Relaxed structures: Fm-3m NiSi2(110) on I-42d MgSiAs2(100)

6 cells of NiSi2(110) on 2 of MgSiAs2(100), with [001] along [001]; the film is strained by +3.5% and −0.7% in the plane and −0.6% along its normal. The learned potential PET-MAD placed the film on the substrate, for up to three pairs of terminations. DFT then relaxed up to 6 Å on each side of the interface, with the rest of the substrate held and the rest of the film rigid, and the same atoms of each slab alone.

The interface (64 As, 32 Mg, 42 Ni and 116 Si atoms), relaxed in r2SCAN+rVV10:
254
Lattice="0 10.6697 0 -11.8016 0 0 0 0 50.4" pbc="T T F"
As -10.023 7.578 7.17
As -4.122 7.578 7.17
As -8.027 9.164 7.423
As -2.126 9.164 7.423
Si -5.922 8.213 8.737
Si -0.021 8.213 8.737
Si -9.249 0.045 8.793
Si -3.349 0.045 8.793
Mg -9.239 5.86 8.93
Mg -3.338 5.86 8.93
Mg -11.201 1.802 9.111
Mg -5.3 1.802 9.111
As -7.679 1.326 10.082
As -1.778 1.326 10.082
As -7.077 6.591 10.079
As -1.176 6.591 10.079
As -10.546 9.426 10.302
As -4.646 9.426 10.302
As -10.339 3.968 10.367
As -4.439 3.968 10.367
Si -8.818 2.676 11.655
Si -2.917 2.676 11.655
Si -5.909 5.321 11.673
Si -0.008 5.321 11.673
Mg -8.806 7.977 11.658
Mg -2.905 7.977 11.658
Mg -6.085 0.164 11.824
Mg -0.184 0.164 11.824
As -7.376 4.001 12.947
As -1.475 4.001 12.947
As -10.114 1.334 13.16
As -4.213 1.334 13.16
As -10.539 6.669 13.16
As -4.638 6.669 13.16
As -7.376 9.336 13.373
As -1.475 9.336 13.373
Si -8.851 0 14.635
Si -2.95 0 14.635
Mg -5.901 2.667 14.635
Mg 0 2.667 14.635
Mg -8.851 5.335 14.635
Mg -2.95 5.335 14.635
Si -5.901 8.002 14.635
Si 0 8.002 14.635
As -10.326 9.336 15.897
As -4.426 9.336 15.897
As -7.589 1.334 16.11
As -1.688 1.334 16.11
As -7.163 6.669 16.11
As -1.262 6.669 16.11
As -10.326 4.001 16.323
As -4.426 4.001 16.323
Mg -5.901 0 17.585
Mg 0 0 17.585
Si -8.851 2.667 17.585
Si -2.95 2.667 17.585
Si -5.901 5.335 17.585
Si 0 5.335 17.585
Mg -8.851 8.002 17.585
Mg -2.95 8.002 17.585
As -7.376 4.001 18.848
As -1.475 4.001 18.848
As -10.114 1.334 19.061
As -4.213 1.334 19.061
As -10.539 6.669 19.061
As -4.638 6.669 19.061
As -7.376 9.336 19.273
As -1.475 9.336 19.273
Si -8.851 0 20.536
Si -2.95 0 20.536
Mg -5.901 2.667 20.536
Mg 0 2.667 20.536
Mg -8.851 5.335 20.536
Mg -2.95 5.335 20.536
Si -5.901 8.002 20.536
Si 0 8.002 20.536
As -10.326 9.336 21.798
As -4.426 9.336 21.798
As -7.589 1.334 22.011
As -1.688 1.334 22.011
As -7.163 6.669 22.011
As -1.262 6.669 22.011
As -10.326 4.001 22.224
As -4.426 4.001 22.224
Mg -5.901 0 23.486
Mg 0 0 23.486
Si -8.851 2.667 23.486
Si -2.95 2.667 23.486
Si -5.901 5.335 23.486
Si 0 5.335 23.486
Mg -8.851 8.002 23.486
Mg -2.95 8.002 23.486
As -7.376 4.001 24.749
As -1.475 4.001 24.749
As -10.114 1.334 24.961
As -4.213 1.334 24.961
As -10.539 6.669 24.961
As -4.638 6.669 24.961
As -1.45 9.253 25.144
As -7.443 9.435 25.14
Si -5.91 8.106 26.297
Mg -5.968 2.596 26.363
Mg -2.688 5.637 26.401
Si -2.929 10.6 26.369
Si -8.862 0.067 26.506
Mg -11.796 2.636 26.47
Mg -8.791 5.411 26.495
Si -11.777 7.991 26.466
As -4.357 4.12 27.61
As -4.43 9.298 27.633
As -10.335 9.319 27.757
As -1.559 1.051 27.888
As -7.064 6.878 27.89
As -7.567 1.391 27.986
As -10.392 4.109 28.171
As -1.154 6.912 28.245
Si -3.106 2.567 28.792
Si -5.287 5.747 29.1
Mg -6.275 10.169 29.348
Si -9.069 2.634 29.446
Mg -3.439 7.663 29.505
Mg -8.876 7.973 29.524
Mg -0.613 9.719 29.54
Si -11.712 5.334 29.712
As -4.477 1.234 30.124
As -7.216 4.855 30.148
As -9.733 0.521 30.211
As -1.684 3.732 30.25
Si -7.129 8.987 31.711
Ni -9.003 2.298 31.839
Si -11.058 6.411 31.761
Si -7.033 0.996 31.911
Si -10.969 3.631 31.886
Si -11.104 8.933 31.889
Si -3.196 9.02 31.894
Si -3.044 0.996 31.961
Si -11.136 1.051 31.97
Si -7.009 3.521 32.037
Si -3.201 6.39 31.983
Si -7.18 6.462 31.96
Ni -9.141 7.707 32.026
Ni -5.172 7.721 32.004
Ni -1.262 7.686 32
Ni -1.176 2.341 32.067
Ni -5.049 2.35 32.108
Si -3.196 3.696 32.07
Si -9.079 3.684 33.723
Si -9.078 0.984 33.768
Ni -11.029 5.034 33.758
Ni -7.131 5.005 33.846
Si -9.069 6.336 33.799
Si -5.159 6.324 33.772
Si -1.205 6.332 33.788
Si -9.112 9.033 33.814
Si -1.216 9.029 33.797
Si -5.162 9.054 33.797
Ni -7.146 10.32 33.81
Ni -11.066 10.362 33.819
Si -5.154 0.955 33.856
Si -1.217 0.989 33.88
Si -5.157 3.731 33.88
Si -1.2 3.73 33.855
Ni -3.169 5.034 33.906
Ni -3.179 10.351 33.858
Si -11.048 1.037 35.7
Si -7.128 1.024 35.683
Si -3.191 1.046 35.711
Ni -5.17 2.339 35.74
Ni -9.086 2.352 35.68
Ni -1.207 2.36 35.747
Si -11.044 3.678 35.677
Si -7.127 3.662 35.715
Si -3.179 3.65 35.726
Si -11.04 6.358 35.67
Si -7.13 6.36 35.7
Si -3.175 6.39 35.733
Ni -9.085 7.677 35.738
Ni -5.16 7.677 35.703
Ni -1.197 7.688 35.716
Si -11.037 9 35.688
Si -7.126 8.987 35.684
Si -3.182 8.984 35.7
Si -9.085 0.99 37.595
Si -5.151 0.99 37.595
Si -1.217 0.99 37.595
Si -9.085 3.704 37.595
Si -5.151 3.704 37.595
Si -1.217 3.704 37.595
Ni -11.051 5.015 37.595
Ni -7.117 5.015 37.595
Ni -3.184 5.015 37.595
Si -9.085 6.325 37.595
Si -5.151 6.325 37.595
Si -1.217 6.325 37.595
Si -9.085 9.039 37.595
Si -5.151 9.039 37.595
Si -1.217 9.039 37.595
Ni -11.051 10.35 37.595
Ni -7.117 10.35 37.595
Ni -3.184 10.35 37.595
Si -11.051 1.054 39.457
Si -7.117 1.054 39.457
Si -3.183 1.054 39.457
Ni -9.084 2.349 39.474
Ni -5.15 2.349 39.474
Ni -1.216 2.349 39.474
Si -11.05 3.643 39.458
Si -7.116 3.643 39.458
Si -3.182 3.643 39.458
Si -11.051 6.388 39.457
Si -7.117 6.388 39.457
Si -3.183 6.388 39.457
Ni -9.084 7.684 39.474
Ni -5.15 7.684 39.474
Ni -1.216 7.684 39.474
Si -11.05 8.978 39.458
Si -7.116 8.978 39.458
Si -3.182 8.978 39.458
Ni -11.049 5.018 41.247
Ni -7.115 5.018 41.247
Ni -3.181 5.018 41.247
Ni -11.049 10.353 41.247
Ni -7.115 10.353 41.247
Ni -3.181 10.353 41.247
Si -9.082 0.984 41.399
Si -5.148 0.984 41.399
Si -1.214 0.984 41.399
Si -9.081 3.718 41.398
Si -5.147 3.718 41.398
Si -1.213 3.718 41.398
Si -9.082 6.318 41.399
Si -5.148 6.318 41.399
Si -1.214 6.318 41.399
Si -9.081 9.053 41.398
Si -5.147 9.053 41.398
Si -1.213 9.053 41.398
Ni -9.079 2.352 43.169
Ni -5.145 2.352 43.169
Ni -1.211 2.352 43.169
Ni -9.079 7.687 43.169
Ni -5.145 7.687 43.169
Ni -1.211 7.687 43.169
Si -11.044 0.965 43.279
Si -7.111 0.965 43.279
Si -3.177 0.965 43.279
Si -11.046 3.737 43.278
Si -7.112 3.737 43.278
Si -3.178 3.737 43.278
Si -11.044 6.3 43.279
Si -7.111 6.3 43.279
Si -3.177 6.3 43.279
Si -11.046 9.072 43.278
Si -7.112 9.072 43.278
Si -3.178 9.072 43.278

The strained slab of Fm-3m NiSi2(110) alone (42 Ni and 84 Si atoms), relaxed in r2SCAN+rVV10:
126
Lattice="0 10.6697 0 -11.8016 0 0 0 0 25.6" pbc="T T F"
Si -11.048 0.973 7.102
Si -7.114 0.973 7.102
Si -3.18 0.973 7.102
Si -11.048 3.739 7.101
Si -7.114 3.739 7.102
Si -3.18 3.739 7.102
Si -11.048 6.308 7.102
Si -7.114 6.308 7.102
Si -3.18 6.308 7.102
Si -11.048 9.074 7.101
Si -7.114 9.074 7.102
Si -3.18 9.074 7.101
Ni -9.08 2.356 7.2
Ni -5.147 2.356 7.2
Ni -1.213 2.356 7.2
Ni -9.08 7.691 7.2
Ni -5.146 7.691 7.2
Ni -1.213 7.691 7.2
Si -9.082 0.989 8.969
Si -5.148 0.989 8.969
Si -1.214 0.989 8.969
Si -9.082 3.723 8.969
Si -5.148 3.723 8.969
Si -1.214 3.723 8.969
Si -9.082 6.324 8.969
Si -5.148 6.324 8.969
Si -1.214 6.324 8.969
Si -9.082 9.057 8.969
Si -5.148 9.057 8.969
Si -1.214 9.057 8.969
Ni -11.049 5.023 9.12
Ni -7.115 5.023 9.12
Ni -3.181 5.023 9.12
Ni -11.049 10.358 9.12
Ni -7.115 10.358 9.12
Ni -3.181 10.358 9.12
Si -11.05 1.048 10.92
Si -7.116 1.048 10.92
Si -3.183 1.048 10.92
Ni -9.083 2.356 10.901
Ni -5.149 2.356 10.901
Ni -1.216 2.356 10.901
Si -11.05 3.663 10.92
Si -7.116 3.663 10.92
Si -3.182 3.663 10.92
Si -11.05 6.383 10.92
Si -7.116 6.383 10.92
Si -3.183 6.383 10.92
Ni -9.083 7.69 10.901
Ni -5.149 7.69 10.901
Ni -1.216 7.69 10.901
Si -11.05 8.998 10.92
Si -7.116 8.998 10.92
Si -3.183 8.998 10.92
Si -9.085 0.998 12.803
Si -5.151 0.998 12.803
Si -1.217 0.998 12.803
Si -9.085 3.712 12.803
Si -5.151 3.712 12.803
Si -1.217 3.712 12.803
Ni -11.051 5.023 12.803
Ni -7.117 5.023 12.803
Ni -3.184 5.023 12.803
Si -9.085 6.332 12.803
Si -5.151 6.332 12.803
Si -1.217 6.332 12.803
Si -9.085 9.047 12.803
Si -5.151 9.047 12.803
Si -1.217 9.047 12.803
Ni -11.051 10.357 12.803
Ni -7.117 10.357 12.803
Ni -3.184 10.357 12.803
Si -11.051 1.061 14.665
Si -7.117 1.061 14.665
Si -3.183 1.061 14.665
Ni -9.084 2.357 14.682
Ni -5.15 2.357 14.682
Ni -1.216 2.357 14.682
Si -11.05 3.651 14.666
Si -7.116 3.651 14.666
Si -3.182 3.651 14.666
Si -11.051 6.396 14.665
Si -7.117 6.396 14.665
Si -3.183 6.396 14.665
Ni -9.084 7.692 14.682
Ni -5.15 7.692 14.682
Ni -1.216 7.692 14.682
Si -11.05 8.986 14.666
Si -7.116 8.986 14.666
Si -3.182 8.986 14.666
Ni -11.049 5.026 16.455
Ni -7.115 5.026 16.455
Ni -3.181 5.026 16.455
Ni -11.049 10.361 16.455
Ni -7.115 10.361 16.455
Ni -3.181 10.361 16.455
Si -9.082 0.991 16.607
Si -5.148 0.991 16.607
Si -1.214 0.991 16.607
Si -9.081 3.726 16.606
Si -5.147 3.726 16.606
Si -1.213 3.726 16.606
Si -9.082 6.326 16.607
Si -5.148 6.326 16.607
Si -1.214 6.326 16.607
Si -9.081 9.06 16.606
Si -5.147 9.06 16.606
Si -1.213 9.06 16.606
Ni -9.079 2.36 18.377
Ni -5.145 2.36 18.377
Ni -1.211 2.36 18.377
Ni -9.079 7.695 18.377
Ni -5.145 7.695 18.377
Ni -1.211 7.695 18.377
Si -11.044 0.973 18.487
Si -7.111 0.973 18.487
Si -3.177 0.973 18.487
Si -11.046 3.745 18.486
Si -7.112 3.745 18.486
Si -3.178 3.745 18.486
Si -11.044 6.308 18.487
Si -7.111 6.308 18.487
Si -3.177 6.308 18.487
Si -11.046 9.08 18.486
Si -7.112 9.08 18.486
Si -3.178 9.08 18.486

The interface (64 As, 32 Mg, 42 Ni and 116 Si atoms), relaxed in r2SCAN+rVV10:
254
Lattice="0 10.6697 0 -11.8016 0 0 0 0 50.4" pbc="T T F"
Si -6.625 6.379 7.059
Si -0.724 6.379 7.059
As -9.745 1.557 8.542
As -3.845 1.557 8.542
As -6.694 4.639 8.551
As -0.793 4.639 8.551
Mg -11.393 10.383 8.66
Mg -5.493 10.383 8.66
As -10.845 6.448 8.769
As -4.944 6.448 8.769
As -7.612 9.03 8.844
As -1.711 9.03 8.844
Si -8.849 0.053 10.095
Si -2.949 0.053 10.095
Mg -11.616 2.61 10.091
Mg -5.715 2.61 10.091
Mg -8.795 5.276 10.092
Mg -2.894 5.276 10.092
Si -6.028 7.956 10.282
Si -0.127 7.956 10.282
As -10.355 9.343 11.398
As -4.454 9.343 11.398
As -7.55 1.348 11.618
As -1.649 1.348 11.618
As -7.244 6.618 11.733
As -1.343 6.618 11.733
As -10.311 4.01 11.854
As -4.41 4.01 11.854
Mg -5.901 0 13.128
Mg 0 0 13.128
Si -8.851 2.667 13.128
Si -2.95 2.667 13.128
Si -5.901 5.335 13.128
Si 0 5.335 13.128
Mg -8.851 8.002 13.128
Mg -2.95 8.002 13.128
As -7.376 4.001 14.391
As -1.475 4.001 14.391
As -10.114 1.334 14.603
As -4.213 1.334 14.603
As -10.539 6.669 14.603
As -4.638 6.669 14.603
As -7.376 9.336 14.816
As -1.475 9.336 14.816
Si -8.851 0 16.079
Si -2.95 0 16.079
Mg -5.901 2.667 16.079
Mg 0 2.667 16.079
Mg -8.851 5.335 16.079
Mg -2.95 5.335 16.079
Si -5.901 8.002 16.079
Si 0 8.002 16.079
As -10.326 9.336 17.341
As -4.426 9.336 17.341
As -7.589 1.334 17.554
As -1.688 1.334 17.554
As -7.163 6.669 17.554
As -1.262 6.669 17.554
As -10.326 4.001 17.767
As -4.426 4.001 17.767
Mg -5.901 0 19.029
Mg 0 0 19.029
Si -8.851 2.667 19.029
Si -2.95 2.667 19.029
Si -5.901 5.335 19.029
Si 0 5.335 19.029
Mg -8.851 8.002 19.029
Mg -2.95 8.002 19.029
As -7.376 4.001 20.291
As -1.475 4.001 20.291
As -10.114 1.334 20.504
As -4.213 1.334 20.504
As -10.539 6.669 20.504
As -4.638 6.669 20.504
As -7.376 9.336 20.717
As -1.475 9.336 20.717
Si -8.851 0 21.98
Si -2.95 0 21.98
Mg -5.901 2.667 21.98
Mg 0 2.667 21.98
Mg -8.851 5.335 21.98
Mg -2.95 5.335 21.98
Si -5.901 8.002 21.98
Si 0 8.002 21.98
As -10.326 9.336 23.242
As -4.426 9.336 23.242
As -7.589 1.334 23.455
As -1.688 1.334 23.455
As -7.163 6.669 23.455
As -1.262 6.669 23.455
As -10.326 4.001 23.667
As -4.426 4.001 23.667
Mg -5.901 0 24.93
Mg 0 0 24.93
Si -8.851 2.667 24.93
Si -2.95 2.667 24.93
Si -5.901 5.335 24.93
Si 0 5.335 24.93
Mg -8.851 8.002 24.93
Mg -2.95 8.002 24.93
As -7.37 3.996 26.222
As -1.485 4.008 26.246
As -10.219 1.455 26.34
As -10.473 6.586 26.431
As -4.609 6.672 26.436
As -4.16 1.38 26.46
As -7.339 9.235 26.455
As -1.461 9.229 26.63
Si -8.964 10.571 27.52
Si -2.846 0.027 27.879
Mg -5.922 2.653 27.947
Si -11.768 7.857 27.931
Si -5.803 8.146 27.882
Mg -3.012 5.316 28.026
Mg -8.737 5.383 28.018
Mg -11.664 2.846 28.057
As -10.666 9.674 28.941
As -7.417 0.75 28.977
As -4.459 9.618 29.215
As -0.891 6.183 29.433
As -7.162 6.955 29.382
As -1.409 1.22 29.473
As -4.822 4.247 29.782
Mg -2.281 8.342 29.751
As -9.828 3.783 29.885
Mg -8.434 9.07 30.077
Si -3.019 2.825 30.308
Si -8.718 1.812 30.546
Si -6.635 6.904 31.762
Ni -0.963 0.149 31.878
Si -10.757 9.451 31.886
Si -10.729 1.317 32.008
Si -6.696 4.269 32.017
Si -10.622 4.44 32.021
Si -2.611 4.355 32.037
Ni -4.665 5.541 31.984
Ni -0.736 5.778 31.994
Si -10.543 7.021 32.018
Si -2.988 1.412 32.148
Si -6.834 1.57 32.067
Ni -8.613 5.663 32.125
Si -2.801 6.948 32.065
Si -6.79 9.509 32.132
Si -2.899 9.494 32.1
Ni -8.802 0.086 32.222
Ni -4.905 0.147 32.152
Si -0.889 1.541 33.792
Ni -10.712 2.869 33.806
Si -4.777 4.203 33.843
Si -0.827 4.241 33.799
Si -0.862 9.545 33.845
Si -8.723 1.567 33.944
Si -4.799 1.6 33.924
Ni -2.797 2.91 33.942
Si -8.732 4.204 33.862
Si -8.749 6.926 33.945
Si -4.749 6.861 33.866
Si -0.83 6.952 33.909
Si -4.819 9.463 33.945
Ni -6.762 2.904 33.982
Ni -6.734 8.13 34.011
Ni -10.693 8.246 34.044
Ni -2.821 8.221 34.046
Si -8.678 9.458 34
Ni -8.702 0.222 35.844
Ni -4.783 0.22 35.812
Ni -0.853 0.238 35.783
Si -10.682 1.547 35.761
Si -6.752 1.534 35.824
Si -2.811 1.546 35.805
Si -10.687 4.198 35.758
Si -6.747 4.234 35.823
Si -2.805 4.221 35.812
Ni -8.749 5.521 35.824
Ni -4.766 5.519 35.807
Ni -0.842 5.522 35.786
Si -10.696 6.847 35.829
Si -6.752 6.806 35.822
Si -2.813 6.832 35.827
Si -10.689 9.597 35.839
Si -6.743 9.558 35.826
Si -2.808 9.589 35.839
Si -8.72 1.562 37.703
Si -4.787 1.562 37.703
Si -0.853 1.562 37.703
Ni -10.687 2.873 37.703
Ni -6.753 2.873 37.703
Ni -2.82 2.873 37.703
Si -8.721 4.182 37.703
Si -4.787 4.182 37.703
Si -0.853 4.182 37.703
Si -8.72 6.897 37.703
Si -4.787 6.897 37.703
Si -0.853 6.897 37.703
Ni -10.687 8.207 37.703
Ni -6.753 8.207 37.703
Ni -2.82 8.207 37.703
Si -8.721 9.517 37.703
Si -4.787 9.517 37.703
Si -0.853 9.517 37.703
Ni -8.72 0.207 39.583
Ni -4.786 0.207 39.583
Ni -0.852 0.207 39.583
Si -10.686 1.501 39.566
Si -6.752 1.501 39.566
Si -2.818 1.501 39.566
Si -10.687 4.246 39.565
Si -6.753 4.246 39.565
Si -2.819 4.246 39.565
Ni -8.72 5.542 39.583
Ni -4.786 5.542 39.583
Ni -0.852 5.542 39.583
Si -10.686 6.836 39.566
Si -6.752 6.836 39.566
Si -2.818 6.836 39.566
Si -10.687 9.581 39.565
Si -6.753 9.581 39.565
Si -2.819 9.581 39.565
Ni -10.685 2.876 41.355
Ni -6.751 2.876 41.355
Ni -2.817 2.876 41.355
Ni -10.685 8.21 41.355
Ni -6.751 8.21 41.355
Ni -2.817 8.21 41.355
Si -8.716 1.576 41.506
Si -4.783 1.576 41.506
Si -0.849 1.576 41.506
Si -8.718 4.176 41.507
Si -4.784 4.176 41.507
Si -0.85 4.176 41.507
Si -8.716 6.91 41.506
Si -4.783 6.91 41.506
Si -0.849 6.91 41.506
Si -8.718 9.511 41.507
Si -4.784 9.511 41.507
Si -0.85 9.511 41.507
Ni -8.715 0.21 43.277
Ni -4.781 0.21 43.277
Ni -0.847 0.21 43.277
Ni -8.715 5.545 43.277
Ni -4.781 5.545 43.277
Ni -0.847 5.545 43.277
Si -10.681 1.595 43.386
Si -6.748 1.595 43.386
Si -2.814 1.595 43.386
Si -10.68 4.158 43.387
Si -6.746 4.158 43.387
Si -2.812 4.158 43.387
Si -10.681 6.93 43.386
Si -6.748 6.93 43.386
Si -2.814 6.93 43.386
Si -10.68 9.493 43.387
Si -6.746 9.493 43.387
Si -2.812 9.493 43.387
